Relaxed structures from a DFT study of EtSH adsorbed on bare β-Mo2N(001)

They can include metastable forms and reference structures, such as a clean host or a free molecule. Learned potentials proposed many of the starting structures, and made any amorphous part.

A slab (C2H6Mo64N32S), relaxed in r2SCAN+rVV10 with the first 48 atoms held:
105
Lattice="12.0144 0 0 0 12.0144 0 0 0 27" pbc="T T F"
Mo 3.004 0 5
Mo 9.011 0 5
Mo 0 3.004 5
Mo 6.007 3.004 5
Mo 3.004 6.007 5
Mo 9.011 6.007 5
Mo 0 9.011 5
Mo 6.007 9.011 5
N 4.505 1.502 5.111
N 10.513 1.502 5.111
N 1.502 4.505 5.111
N 7.509 4.505 5.111
N 4.505 7.509 5.111
N 10.513 7.509 5.111
N 1.502 10.513 5.111
N 7.509 10.513 5.111
Mo 0 0 5.221
Mo 6.007 0 5.221
Mo 3.004 3.004 5.221
Mo 9.011 3.004 5.221
Mo 0 6.007 5.221
Mo 6.007 6.007 5.221
Mo 3.004 9.011 5.221
Mo 9.011 9.011 5.221
Mo 1.502 1.502 6.975
Mo 7.509 1.502 6.975
Mo 4.505 4.505 6.975
Mo 10.513 4.505 6.975
Mo 1.502 7.509 6.975
Mo 7.509 7.509 6.975
Mo 4.505 10.513 6.975
Mo 10.513 10.513 6.975
N 3.004 0 7.085
N 9.011 0 7.085
N 0 3.004 7.085
N 6.007 3.004 7.085
N 3.004 6.007 7.085
N 9.011 6.007 7.085
N 0 9.011 7.085
N 6.007 9.011 7.085
Mo 4.505 1.502 7.196
Mo 10.513 1.502 7.196
Mo 1.502 4.505 7.196
Mo 7.509 4.505 7.196
Mo 4.505 7.509 7.196
Mo 10.513 7.509 7.196
Mo 1.502 10.513 7.196
Mo 7.509 10.513 7.196
N 1.507 1.501 9.076
N 7.506 1.501 9.06
N 4.506 4.5 9.078
N 10.509 4.502 9.081
N 1.503 7.512 9.085
N 7.507 7.506 9.082
N 4.507 10.519 9.074
N 10.516 10.515 9.082
Mo 0.002 0.003 9.187
Mo 6.001 0.01 9.173
Mo 3.007 3.001 9.175
Mo 9.003 2.999 9.181
Mo 6.002 6.003 9.188
Mo 12.006 6.011 9.187
Mo 3.007 9.017 9.186
Mo 9.015 9.009 9.184
Mo 9.008 0 9.308
Mo 0.004 3.009 9.306
Mo 6.021 3.014 9.305
Mo 2.998 6.004 9.306
Mo 9.011 6.008 9.307
Mo 0 9.011 9.309
Mo 6.01 9.011 9.303
Mo 2.998 12.008 9.305
Mo 4.51 1.5 11.039
Mo 10.517 1.505 10.974
Mo 1.497 4.516 10.974
Mo 7.516 4.516 10.965
Mo 4.504 7.506 10.972
Mo 10.511 7.514 10.975
Mo 1.498 10.512 10.967
Mo 7.507 10.506 10.974
Mo 1.479 1.487 11.064
Mo 7.528 1.512 11.069
Mo 4.525 4.523 11.065
Mo 10.536 4.52 11.07
Mo 1.506 7.499 11.072
Mo 7.507 7.518 11.07
Mo 4.487 10.466 11.061
Mo 10.499 10.518 11.07
N 2.964 3.039 11.304
N 9.03 3.019 11.348
N 6.025 11.981 11.302
N 6.016 6.017 11.375
N 12.011 6.025 11.379
N 2.99 8.998 11.379
N 9.015 9.007 11.369
N 12.006 12.006 11.375
H 7.286 2.256 13.166
S 4.264 1.451 13.545
H 4.508 0.155 13.84
H 7.126 0.616 13.913
C 7.045 1.689 14.085
H 5.54 3.185 14.515
C 5.665 2.101 14.551
H 7.806 1.983 14.812
H 5.468 1.77 15.572

A slab (C2H6Mo64N32S), relaxed in r2SCAN+rVV10 with the first 48 atoms held:
105
Lattice="12.0144 0 0 0 12.0144 0 0 0 27" pbc="T T F"
Mo 3.004 0 5
Mo 9.011 0 5
Mo 0 3.004 5
Mo 6.007 3.004 5
Mo 3.004 6.007 5
Mo 9.011 6.007 5
Mo 0 9.011 5
Mo 6.007 9.011 5
N 4.505 1.502 5.111
N 10.513 1.502 5.111
N 1.502 4.505 5.111
N 7.509 4.505 5.111
N 4.505 7.509 5.111
N 10.513 7.509 5.111
N 1.502 10.513 5.111
N 7.509 10.513 5.111
Mo 0 0 5.221
Mo 6.007 0 5.221
Mo 3.004 3.004 5.221
Mo 9.011 3.004 5.221
Mo 0 6.007 5.221
Mo 6.007 6.007 5.221
Mo 3.004 9.011 5.221
Mo 9.011 9.011 5.221
Mo 1.502 1.502 6.975
Mo 7.509 1.502 6.975
Mo 4.505 4.505 6.975
Mo 10.513 4.505 6.975
Mo 1.502 7.509 6.975
Mo 7.509 7.509 6.975
Mo 4.505 10.513 6.975
Mo 10.513 10.513 6.975
N 3.004 0 7.085
N 9.011 0 7.085
N 0 3.004 7.085
N 6.007 3.004 7.085
N 3.004 6.007 7.085
N 9.011 6.007 7.085
N 0 9.011 7.085
N 6.007 9.011 7.085
Mo 4.505 1.502 7.196
Mo 10.513 1.502 7.196
Mo 1.502 4.505 7.196
Mo 7.509 4.505 7.196
Mo 4.505 7.509 7.196
Mo 10.513 7.509 7.196
Mo 1.502 10.513 7.196
Mo 7.509 10.513 7.196
N 1.501 1.499 9.084
N 7.51 1.503 9.082
N 4.509 4.507 9.082
N 10.511 4.51 9.075
N 1.497 7.51 9.076
N 7.514 7.508 9.069
N 4.503 10.511 9.081
N 10.512 10.507 9.075
Mo 6.003 0.004 9.184
Mo 3.009 3 9.185
Mo 9.011 3.006 9.185
Mo 6.013 6.01 9.186
Mo 12.008 6.015 9.182
Mo 3.001 9.01 9.185
Mo 9.016 9.003 9.177
Mo -0.001 12.01 9.187
Mo 3.003 -0.001 9.31
Mo 0.005 3.006 9.305
Mo 6.008 3.004 9.309
Mo 3.001 6.002 9.305
Mo 9.003 5.998 9.308
Mo 0.005 9.016 9.307
Mo 6.009 9.014 9.305
Mo 9.008 12.012 9.305
Mo 4.506 1.5 10.977
Mo 10.514 1.502 10.972
Mo 1.506 4.501 10.978
Mo 7.504 4.5 10.967
Mo 4.504 7.507 10.973
Mo 10.51 7.512 11.038
Mo 1.505 10.514 10.968
Mo 7.502 10.519 10.976
Mo 1.501 1.511 11.072
Mo 7.514 1.495 11.071
Mo 4.493 4.502 11.072
Mo 10.514 4.473 11.061
Mo 1.531 7.512 11.063
Mo 7.481 7.502 11.063
Mo 4.515 10.507 11.07
Mo 10.525 10.546 11.063
N 0.024 5.978 11.326
N 8.985 9.048 11.311
N 0.01 0.009 11.376
N 6 0.007 11.369
N 3.009 2.996 11.372
N 9.005 2.996 11.373
N 5.997 5.997 11.371
N 3.01 9.016 11.372
H 7.65 7.544 13.503
S 10.558 7.665 13.569
H 9.321 5.602 13.74
H 11.663 6.935 13.824
C 9.363 6.502 14.36
C 8.005 7.162 14.472
H 7.261 6.445 14.821
H 8.027 8.017 15.148
H 9.764 6.255 15.344

A slab (C2H6Mo64N32S), relaxed in r2SCAN+rVV10 with the first 48 atoms held:
105
Lattice="12.0144 0 0 0 12.0144 0 0 0 27" pbc="T T F"
Mo 3.004 0 5
Mo 9.011 0 5
Mo 0 3.004 5
Mo 6.007 3.004 5
Mo 3.004 6.007 5
Mo 9.011 6.007 5
Mo 0 9.011 5
Mo 6.007 9.011 5
N 4.505 1.502 5.111
N 10.513 1.502 5.111
N 1.502 4.505 5.111
N 7.509 4.505 5.111
N 4.505 7.509 5.111
N 10.513 7.509 5.111
N 1.502 10.513 5.111
N 7.509 10.513 5.111
Mo 0 0 5.221
Mo 6.007 0 5.221
Mo 3.004 3.004 5.221
Mo 9.011 3.004 5.221
Mo 0 6.007 5.221
Mo 6.007 6.007 5.221
Mo 3.004 9.011 5.221
Mo 9.011 9.011 5.221
Mo 1.502 1.502 6.975
Mo 7.509 1.502 6.975
Mo 4.505 4.505 6.975
Mo 10.513 4.505 6.975
Mo 1.502 7.509 6.975
Mo 7.509 7.509 6.975
Mo 4.505 10.513 6.975
Mo 10.513 10.513 6.975
N 3.004 0 7.085
N 9.011 0 7.085
N 0 3.004 7.085
N 6.007 3.004 7.085
N 3.004 6.007 7.085
N 9.011 6.007 7.085
N 0 9.011 7.085
N 6.007 9.011 7.085
Mo 4.505 1.502 7.196
Mo 10.513 1.502 7.196
Mo 1.502 4.505 7.196
Mo 7.509 4.505 7.196
Mo 4.505 7.509 7.196
Mo 10.513 7.509 7.196
Mo 1.502 10.513 7.196
Mo 7.509 10.513 7.196
N 1.507 1.502 9.075
N 7.505 1.504 9.076
N 4.506 4.5 9.071
N 10.511 4.505 9.081
N 1.503 7.512 9.081
N 7.507 7.506 9.083
N 4.505 10.518 9.076
N 10.516 10.514 9.083
Mo 0.003 0.003 9.187
Mo 6 0.007 9.183
Mo 3.009 2.998 9.176
Mo 9.008 3.004 9.185
Mo 6.004 6.002 9.186
Mo 12.01 6.013 9.184
Mo 3.004 9.013 9.184
Mo 9.014 9.007 9.185
Mo 0.003 3.007 9.305
Mo 6.018 3.014 9.306
Mo 3 6.005 9.306
Mo 9.009 6.006 9.309
Mo 0 9.011 9.309
Mo 6.012 9.013 9.305
Mo 2.999 12.009 9.306
Mo 9.009 12.01 9.306
Mo 4.503 1.505 11.039
Mo 10.512 1.501 10.973
Mo 1.494 4.514 10.976
Mo 7.515 4.511 10.967
Mo 4.506 7.511 10.974
Mo 10.514 7.509 10.977
Mo 1.5 10.511 10.967
Mo 7.512 10.51 10.978
Mo 1.474 1.487 11.063
Mo 7.539 1.502 11.062
Mo 4.514 4.531 11.062
Mo 10.521 4.5 11.07
Mo 1.507 7.5 11.07
Mo 7.513 7.521 11.071
Mo 4.503 10.482 11.062
Mo 10.504 10.513 11.072
N 2.965 3.035 11.31
N 6.033 11.992 11.327
N 9.017 3.01 11.374
N 6.017 6.02 11.367
N 12.006 6.016 11.369
N 2.997 9.005 11.372
N 9.018 9.007 11.372
N 12.005 12.006 11.375
H 5.163 4.319 13.458
S 4.293 1.443 13.557
H 4.846 0.244 13.827
H 6.526 2.297 13.926
C 5.572 2.437 14.442
C 5.168 3.893 14.472
H 4.179 4.035 14.911
H 5.894 4.476 15.041
H 5.637 2.023 15.449

A slab (C2H6Mo64N32S), relaxed in r2SCAN+rVV10 with the first 48 atoms held:
105
Lattice="12.0144 0 0 0 12.0144 0 0 0 27" pbc="T T F"
Mo 3.004 0 5
Mo 9.011 0 5
Mo 0 3.004 5
Mo 6.007 3.004 5
Mo 3.004 6.007 5
Mo 9.011 6.007 5
Mo 0 9.011 5
Mo 6.007 9.011 5
N 4.505 1.502 5.111
N 10.513 1.502 5.111
N 1.502 4.505 5.111
N 7.509 4.505 5.111
N 4.505 7.509 5.111
N 10.513 7.509 5.111
N 1.502 10.513 5.111
N 7.509 10.513 5.111
Mo 0 0 5.221
Mo 6.007 0 5.221
Mo 3.004 3.004 5.221
Mo 9.011 3.004 5.221
Mo 0 6.007 5.221
Mo 6.007 6.007 5.221
Mo 3.004 9.011 5.221
Mo 9.011 9.011 5.221
Mo 1.502 1.502 6.975
Mo 7.509 1.502 6.975
Mo 4.505 4.505 6.975
Mo 10.513 4.505 6.975
Mo 1.502 7.509 6.975
Mo 7.509 7.509 6.975
Mo 4.505 10.513 6.975
Mo 10.513 10.513 6.975
N 3.004 0 7.085
N 9.011 0 7.085
N 0 3.004 7.085
N 6.007 3.004 7.085
N 3.004 6.007 7.085
N 9.011 6.007 7.085
N 0 9.011 7.085
N 6.007 9.011 7.085
Mo 4.505 1.502 7.196
Mo 10.513 1.502 7.196
Mo 1.502 4.505 7.196
Mo 7.509 4.505 7.196
Mo 4.505 7.509 7.196
Mo 10.513 7.509 7.196
Mo 1.502 10.513 7.196
Mo 7.509 10.513 7.196
N 1.504 1.499 9.07
N 7.504 1.504 9.077
N 4.505 4.501 9.074
N 10.509 4.504 9.082
N 1.503 7.512 9.083
N 7.508 7.507 9.082
N 4.505 10.518 9.078
N 10.515 10.514 9.081
Mo 0.003 -0.001 9.184
Mo 6.007 0.002 9.174
Mo 3.01 2.996 9.178
Mo 9.009 3 9.187
Mo 6.008 6.004 9.184
Mo 12.011 6.01 9.184
Mo 3.008 9.013 9.188
Mo 9.018 9.005 9.185
Mo 0.001 3.006 9.305
Mo 6.014 3.013 9.306
Mo 3.001 6.006 9.304
Mo 9.011 6.006 9.31
Mo 0.001 9.011 9.309
Mo 6.013 9.015 9.306
Mo 2.995 12.006 9.305
Mo 9.007 12.009 9.306
Mo 4.501 1.5 11.037
Mo 10.512 1.5 10.974
Mo 1.499 4.51 10.977
Mo 7.511 4.505 10.969
Mo 4.507 7.511 10.972
Mo 10.515 7.506 10.977
Mo 1.499 10.509 10.966
Mo 7.518 10.501 10.975
Mo 1.474 1.506 11.059
Mo 7.531 1.514 11.065
Mo 4.511 4.546 11.061
Mo 10.522 4.503 11.071
Mo 1.506 7.504 11.072
Mo 7.505 7.517 11.07
Mo 4.489 10.493 11.065
Mo 10.503 10.513 11.07
N 2.987 3.03 11.317
N 6.046 11.974 11.306
N 9.02 3.01 11.374
N 6.017 6.015 11.375
N 12.012 6.012 11.368
N 2.998 9.002 11.377
N 9.021 8.999 11.372
N 12.011 12.007 11.369
S 4.571 1.436 13.552
H 2.224 1.941 13.665
H 4.685 2.735 13.912
H 2.596 0.229 13.958
C 2.872 1.252 14.221
C 2.801 1.508 15.713
H 3.089 2.533 15.951
H 1.778 1.357 16.064
H 3.457 0.831 16.261

A slab (C2H6Mo64N32S), relaxed in r2SCAN+rVV10 with the first 48 atoms held:
105
Lattice="12.0144 0 0 0 12.0144 0 0 0 27" pbc="T T F"
Mo 3.004 0 5
Mo 9.011 0 5
Mo 0 3.004 5
Mo 6.007 3.004 5
Mo 3.004 6.007 5
Mo 9.011 6.007 5
Mo 0 9.011 5
Mo 6.007 9.011 5
N 4.505 1.502 5.111
N 10.513 1.502 5.111
N 1.502 4.505 5.111
N 7.509 4.505 5.111
N 4.505 7.509 5.111
N 10.513 7.509 5.111
N 1.502 10.513 5.111
N 7.509 10.513 5.111
Mo 0 0 5.221
Mo 6.007 0 5.221
Mo 3.004 3.004 5.221
Mo 9.011 3.004 5.221
Mo 0 6.007 5.221
Mo 6.007 6.007 5.221
Mo 3.004 9.011 5.221
Mo 9.011 9.011 5.221
Mo 1.502 1.502 6.975
Mo 7.509 1.502 6.975
Mo 4.505 4.505 6.975
Mo 10.513 4.505 6.975
Mo 1.502 7.509 6.975
Mo 7.509 7.509 6.975
Mo 4.505 10.513 6.975
Mo 10.513 10.513 6.975
N 3.004 0 7.085
N 9.011 0 7.085
N 0 3.004 7.085
N 6.007 3.004 7.085
N 3.004 6.007 7.085
N 9.011 6.007 7.085
N 0 9.011 7.085
N 6.007 9.011 7.085
Mo 4.505 1.502 7.196
Mo 10.513 1.502 7.196
Mo 1.502 4.505 7.196
Mo 7.509 4.505 7.196
Mo 4.505 7.509 7.196
Mo 10.513 7.509 7.196
Mo 1.502 10.513 7.196
Mo 7.509 10.513 7.196
N 1.502 1.503 9.071
N 7.507 1.49 9.065
Mo 3.007 3 9.149
N 4.494 4.503 9.065
N 10.502 4.502 9.087
N 1.5 7.519 9.083
N 7.506 7.498 9.087
N 4.507 10.512 9.071
N 10.522 10.512 9.083
Mo 0.018 0.004 9.19
Mo 6.003 0.003 9.15
Mo 8.99 2.993 9.199
Mo 5.996 5.985 9.2
Mo 12.003 6.019 9.186
Mo 3.007 9.029 9.189
Mo 9.022 9.001 9.186
Mo 9.01 0.001 9.303
Mo 6.026 3.021 9.259
Mo 12.012 3.007 9.306
Mo 3.004 6.007 9.301
Mo 9.026 6.022 9.309
Mo 6.01 9.007 9.306
Mo 12.009 9.005 9.313
Mo 2.966 11.977 9.254
Mo 4.552 1.548 11.022
Mo 10.518 1.5 10.98
Mo 1.498 4.499 10.974
Mo 7.478 4.472 11.004
Mo 4.502 7.512 10.98
Mo 10.506 7.503 10.975
Mo 1.506 10.517 10.992
Mo 7.503 10.508 10.974
Mo 1.493 1.441 11.065
Mo 7.491 1.622 11.088
Mo 4.631 4.487 11.089
Mo 10.573 4.519 11.072
Mo 1.513 7.47 11.067
Mo 7.522 7.569 11.072
Mo 4.446 10.506 11.064
Mo 10.475 10.523 11.068
N 2.958 3.044 11.25
N 9.087 3.031 11.345
N 6.037 6.084 11.348
N 6.048 11.97 11.255
H 3.055 0.053 11.362
N 0.001 6.03 11.389
N 2.979 8.983 11.371
N 9.033 9.012 11.388
N 11.986 11.989 11.373
S 5.929 2.936 12.653
H 3.639 2.13 14.364
C 5.676 2.83 14.493
H 3.792 3.886 14.48
H 6.106 1.874 14.793
C 4.206 2.938 14.833
H 6.266 3.639 14.926
H 4.062 2.88 15.914

A slab (C2H6Mo64N32S), relaxed in r2SCAN+rVV10 with the first 48 atoms held:
105
Lattice="12.0144 0 0 0 12.0144 0 0 0 27" pbc="T T F"
Mo 3.004 0 5
Mo 9.011 0 5
Mo 0 3.004 5
Mo 6.007 3.004 5
Mo 3.004 6.007 5
Mo 9.011 6.007 5
Mo 0 9.011 5
Mo 6.007 9.011 5
N 4.505 1.502 5.111
N 10.513 1.502 5.111
N 1.502 4.505 5.111
N 7.509 4.505 5.111
N 4.505 7.509 5.111
N 10.513 7.509 5.111
N 1.502 10.513 5.111
N 7.509 10.513 5.111
Mo 0 0 5.221
Mo 6.007 0 5.221
Mo 3.004 3.004 5.221
Mo 9.011 3.004 5.221
Mo 0 6.007 5.221
Mo 6.007 6.007 5.221
Mo 3.004 9.011 5.221
Mo 9.011 9.011 5.221
Mo 1.502 1.502 6.975
Mo 7.509 1.502 6.975
Mo 4.505 4.505 6.975
Mo 10.513 4.505 6.975
Mo 1.502 7.509 6.975
Mo 7.509 7.509 6.975
Mo 4.505 10.513 6.975
Mo 10.513 10.513 6.975
N 3.004 0 7.085
N 9.011 0 7.085
N 0 3.004 7.085
N 6.007 3.004 7.085
N 3.004 6.007 7.085
N 9.011 6.007 7.085
N 0 9.011 7.085
N 6.007 9.011 7.085
Mo 4.505 1.502 7.196
Mo 10.513 1.502 7.196
Mo 1.502 4.505 7.196
Mo 7.509 4.505 7.196
Mo 4.505 7.509 7.196
Mo 10.513 7.509 7.196
Mo 1.502 10.513 7.196
Mo 7.509 10.513 7.196
N 1.504 1.514 9.065
N 7.509 1.5 9.071
Mo 3.007 3 9.149
N 4.504 4.505 9.071
N 10.503 4.507 9.082
N 1.505 7.52 9.087
N 7.51 7.5 9.083
N 4.517 10.515 9.065
N 10.524 10.516 9.087
Mo 0.022 0.012 9.2
Mo 6.004 0.004 9.151
Mo 8.993 3.001 9.189
Mo 6.004 5.989 9.19
Mo 12.003 6.019 9.186
Mo 3.014 9.032 9.199
Mo 9.021 9 9.186
Mo 0 3.004 9.301
Mo 6.044 3.041 9.254
Mo 3 6.01 9.306
Mo 9.016 6.013 9.313
Mo 6.006 9.012 9.303
Mo 11.999 8.996 9.309
Mo 2.986 11.996 9.259
Mo 9.015 12.012 9.306
Mo 4.459 1.455 11.022
Mo 10.51 1.505 10.98
Mo 1.508 4.51 10.974
Mo 7.505 4.501 10.992
Mo 4.507 7.504 10.98
Mo 10.518 7.516 10.975
Mo 1.536 10.544 11.005
Mo 7.514 10.518 10.974
Mo 1.521 1.376 11.089
Mo 7.515 1.562 11.064
Mo 4.566 4.515 11.065
Mo 10.552 4.494 11.067
Mo 1.488 7.449 11.072
Mo 7.498 7.547 11.068
Mo 4.386 10.532 11.088
Mo 10.453 10.499 11.072
N 2.964 3.05 11.25
N 2.976 8.935 11.345
N 6.052 11.974 11.255
N 11.937 11.985 11.348
H 5.954 2.953 11.362
N 9.039 3.028 11.371
N 6.033 6.036 11.373
N 11.991 6.007 11.389
N 9.01 8.988 11.389
S 3.067 0.08 12.653
H 3.95 2.356 14.345
H 2.189 2.279 14.44
C 3.164 0.353 14.492
C 3.113 1.829 14.811
H 4.098 11.902 14.808
H 2.326 11.817 14.922
H 3.164 1.985 15.891

A slab (C2H6Mo64N32S), relaxed in rev-vdW-DF2 with the first 48 atoms held:
105
Lattice="12.0456 0 0 0 12.0456 0 0 0 27.0702" pbc="T T F"
Mo 3.012 0 5.013
Mo 9.034 0 5.013
Mo 0 3.012 5.013
Mo 6.023 3.012 5.013
Mo 3.012 6.023 5.013
Mo 9.034 6.023 5.013
Mo 0 9.034 5.013
Mo 6.023 9.034 5.013
N 4.517 1.506 5.124
N 10.54 1.506 5.124
N 1.506 4.517 5.124
N 7.529 4.517 5.124
N 4.517 7.529 5.124
N 10.54 7.529 5.124
N 1.506 10.54 5.124
N 7.529 10.54 5.124
Mo 0 0 5.235
Mo 6.023 0 5.235
Mo 3.012 3.012 5.235
Mo 9.034 3.012 5.235
Mo 0 6.023 5.235
Mo 6.023 6.023 5.235
Mo 3.012 9.034 5.235
Mo 9.034 9.034 5.235
Mo 1.506 1.506 6.993
Mo 7.529 1.506 6.993
Mo 4.517 4.517 6.993
Mo 10.54 4.517 6.993
Mo 1.506 7.529 6.993
Mo 7.529 7.529 6.993
Mo 4.517 10.54 6.993
Mo 10.54 10.54 6.993
N 3.012 0 7.103
N 9.034 0 7.103
N 0 3.012 7.103
N 6.023 3.012 7.103
N 3.012 6.023 7.103
N 9.034 6.023 7.103
N 0 9.034 7.103
N 6.023 9.034 7.103
Mo 4.517 1.506 7.215
Mo 10.54 1.506 7.215
Mo 1.506 4.517 7.215
Mo 7.529 4.517 7.215
Mo 4.517 7.529 7.215
Mo 10.54 7.529 7.215
Mo 1.506 10.54 7.215
Mo 7.529 10.54 7.215
N 1.51 1.504 9.103
N 7.526 1.506 9.092
N 4.518 4.513 9.105
N 10.538 4.515 9.107
N 1.507 7.53 9.109
N 7.527 7.527 9.107
N 4.517 10.544 9.102
N 10.542 10.542 9.108
Mo -0.001 0.002 9.209
Mo 6.016 0.006 9.203
Mo 3.015 3.009 9.202
Mo 9.031 3.01 9.205
Mo 6.019 6.021 9.21
Mo 12.039 6.026 9.207
Mo 3.013 9.037 9.207
Mo 9.037 9.033 9.205
Mo 0.003 3.015 9.326
Mo 6.035 3.022 9.322
Mo 3.007 6.02 9.326
Mo 9.033 6.023 9.327
Mo 0 9.035 9.328
Mo 6.025 9.034 9.324
Mo 3.007 12.04 9.323
Mo 9.032 12.044 9.327
Mo 10.543 1.507 11.013
Mo 1.498 4.528 11.014
Mo 7.533 4.524 11.006
Mo 4.516 7.526 11.012
Mo 10.538 7.532 11.015
Mo 1.504 10.54 11.007
Mo 7.529 10.534 11.014
Mo 1.486 1.492 11.098
Mo 4.52 1.504 11.073
Mo 7.545 1.51 11.098
Mo 4.532 4.535 11.099
Mo 10.554 4.526 11.103
Mo 1.509 7.523 11.104
Mo 7.527 7.533 11.103
Mo 4.504 10.503 11.095
Mo 10.533 10.543 11.104
N 2.975 3.045 11.332
N 6.041 12.017 11.339
N 9.047 3.021 11.375
N 6.03 6.031 11.394
N 12.04 6.037 11.392
N 3.002 9.025 11.395
N 9.038 9.03 11.385
N 12.039 12.039 11.393
H 7.267 2.195 13.269
S 4.223 1.451 13.576
H 4.503 0.152 13.883
H 7.086 0.625 14.159
C 6.99 1.716 14.236
H 5.464 3.242 14.518
C 5.59 2.153 14.616
H 7.727 2.083 14.966
H 5.34 1.871 15.65

A slab (C2H6Mo64N32S), relaxed in vdW-DF2 with the first 48 atoms held:
105
Lattice="12.3616 0 0 0 12.3616 0 0 0 27.7803" pbc="T T F"
Mo 3.091 0 5.144
Mo 9.271 0 5.144
Mo 0 3.091 5.144
Mo 6.181 3.091 5.144
Mo 3.091 6.181 5.144
Mo 9.271 6.181 5.144
Mo 0 9.271 5.144
Mo 6.181 9.271 5.144
N 4.635 1.545 5.259
N 10.817 1.545 5.259
N 1.545 4.635 5.259
N 7.726 4.635 5.259
N 4.635 7.726 5.259
N 10.817 7.726 5.259
N 1.545 10.817 5.259
N 7.726 10.817 5.259
Mo 0 0 5.372
Mo 6.181 0 5.372
Mo 3.091 3.091 5.372
Mo 9.271 3.091 5.372
Mo 0 6.181 5.372
Mo 6.181 6.181 5.372
Mo 3.091 9.271 5.372
Mo 9.271 9.271 5.372
Mo 1.545 1.545 7.177
Mo 7.726 1.545 7.177
Mo 4.635 4.635 7.177
Mo 10.817 4.635 7.177
Mo 1.545 7.726 7.177
Mo 7.726 7.726 7.177
Mo 4.635 10.817 7.177
Mo 10.817 10.817 7.177
N 3.091 0 7.29
N 9.271 0 7.29
N 0 3.091 7.29
N 6.181 3.091 7.29
N 3.091 6.181 7.29
N 9.271 6.181 7.29
N 0 9.271 7.29
N 6.181 9.271 7.29
Mo 4.635 1.545 7.404
Mo 10.817 1.545 7.404
Mo 1.545 4.635 7.404
Mo 7.726 4.635 7.404
Mo 4.635 7.726 7.404
Mo 10.817 7.726 7.404
Mo 1.545 10.817 7.404
Mo 7.726 10.817 7.404
N 7.719 1.546 9.348
N 1.552 1.546 9.354
N 4.636 4.629 9.356
N 10.813 4.633 9.363
N 1.547 7.73 9.363
N 7.724 7.723 9.363
N 4.637 10.824 9.355
N 10.82 10.82 9.363
Mo 0.002 0.003 9.461
Mo 6.171 0.008 9.46
Mo 3.099 3.083 9.457
Mo 9.267 3.09 9.459
Mo 6.176 6.177 9.462
Mo 12.356 6.185 9.459
Mo 3.093 9.276 9.459
Mo 9.274 9.27 9.457
Mo 0.005 3.097 9.615
Mo 6.192 3.101 9.615
Mo 3.084 6.177 9.615
Mo 9.273 6.184 9.619
Mo 6.185 9.274 9.614
Mo 12.358 9.268 9.62
Mo 3.086 12.357 9.618
Mo 9.268 12.357 9.613
Mo 10.818 1.547 11.319
Mo 1.543 4.642 11.325
Mo 7.732 4.642 11.315
Mo 4.635 7.725 11.319
Mo 10.815 7.729 11.326
Mo 1.541 10.815 11.316
Mo 7.724 10.817 11.326
Mo 1.509 1.52 11.405
Mo 4.64 1.544 11.393
Mo 7.762 1.559 11.399
Mo 10.832 4.638 11.413
Mo 4.662 4.671 11.406
Mo 1.547 7.715 11.414
Mo 7.724 7.734 11.414
Mo 4.611 10.77 11.405
Mo 10.804 10.818 11.413
N 3.053 3.125 11.632
N 6.204 12.334 11.646
N 9.284 3.103 11.697
N 6.193 6.195 11.707
N 12.354 6.192 11.699
N 3.075 9.257 11.706
N 9.274 9.266 11.694
N 12.348 12.35 11.704
H 7.439 1.829 13.936
S 4.325 1.526 14.027
H 4.675 0.269 14.392
H 5.644 3.416 14.677
C 7.048 1.771 14.959
C 5.656 2.39 15.051
H 7.05 0.723 15.264
H 7.746 2.32 15.598
H 5.283 2.388 16.075

A slab (C2H6Mo64N32S), relaxed in rev-vdW-DF2 with the first 48 atoms held:
105
Lattice="12.0456 0 0 0 12.0456 0 0 0 27.0702" pbc="T T F"
Mo 3.012 0 5.013
Mo 9.034 0 5.013
Mo 0 3.012 5.013
Mo 6.023 3.012 5.013
Mo 3.012 6.023 5.013
Mo 9.034 6.023 5.013
Mo 0 9.034 5.013
Mo 6.023 9.034 5.013
N 4.517 1.506 5.124
N 10.54 1.506 5.124
N 1.506 4.517 5.124
N 7.529 4.517 5.124
N 4.517 7.529 5.124
N 10.54 7.529 5.124
N 1.506 10.54 5.124
N 7.529 10.54 5.124
Mo 0 0 5.235
Mo 6.023 0 5.235
Mo 3.012 3.012 5.235
Mo 9.034 3.012 5.235
Mo 0 6.023 5.235
Mo 6.023 6.023 5.235
Mo 3.012 9.034 5.235
Mo 9.034 9.034 5.235
Mo 1.506 1.506 6.993
Mo 7.529 1.506 6.993
Mo 4.517 4.517 6.993
Mo 10.54 4.517 6.993
Mo 1.506 7.529 6.993
Mo 7.529 7.529 6.993
Mo 4.517 10.54 6.993
Mo 10.54 10.54 6.993
N 3.012 0 7.103
N 9.034 0 7.103
N 0 3.012 7.103
N 6.023 3.012 7.103
N 3.012 6.023 7.103
N 9.034 6.023 7.103
N 0 9.034 7.103
N 6.023 9.034 7.103
Mo 4.517 1.506 7.215
Mo 10.54 1.506 7.215
Mo 1.506 4.517 7.215
Mo 7.529 4.517 7.215
Mo 4.517 7.529 7.215
Mo 10.54 7.529 7.215
Mo 1.506 10.54 7.215
Mo 7.529 10.54 7.215
N 1.505 1.512 9.09
N 7.528 1.504 9.101
N 4.515 4.516 9.101
N 10.533 4.52 9.107
N 1.507 7.535 9.108
N 7.53 7.522 9.107
N 4.524 10.539 9.09
N 10.547 10.541 9.109
Mo 0.016 0.006 9.216
Mo 6.016 0.001 9.193
Mo 3.011 3.004 9.193
Mo 9.021 3.011 9.209
Mo 6.023 6.01 9.209
Mo 12.039 6.032 9.208
Mo 3.017 9.05 9.215
Mo 9.043 9.028 9.208
Mo 9.038 0 9.327
Mo 0 3.012 9.32
Mo 6.052 3.04 9.277
Mo 3.011 6.026 9.327
Mo 9.036 6.025 9.33
Mo 6.023 9.035 9.321
Mo 12.033 9.021 9.324
Mo 3.002 12.035 9.279
Mo 10.535 1.508 11.02
Mo 1.506 4.526 11.017
Mo 7.526 4.514 11.031
Mo 4.519 7.522 11.02
Mo 10.545 7.534 11.013
Mo 7.538 10.54 11.016
Mo 1.545 10.578 11.046
Mo 1.545 1.411 11.121
Mo 4.472 1.46 11.068
Mo 7.537 1.55 11.099
Mo 4.562 4.527 11.099
Mo 10.567 4.51 11.098
Mo 1.49 7.485 11.102
Mo 7.522 7.555 11.099
Mo 10.497 10.524 11.102
Mo 4.426 10.577 11.12
N 2.979 3.063 11.308
N 6.073 12.013 11.31
H 5.976 2.965 11.374
N 9.056 3.033 11.389
N 6.044 6.045 11.39
N 12.025 6.025 11.404
N 2.999 8.97 11.355
N 9.036 9.014 11.404
N 11.981 12.032 11.357
S 3.048 0.045 12.66
C 3.128 0.241 14.522
H 2.246 2.224 14.545
H 4.024 2.215 14.471
H 4.038 11.753 14.831
C 3.149 1.707 14.905
H 2.247 11.758 14.913
H 3.193 1.813 16
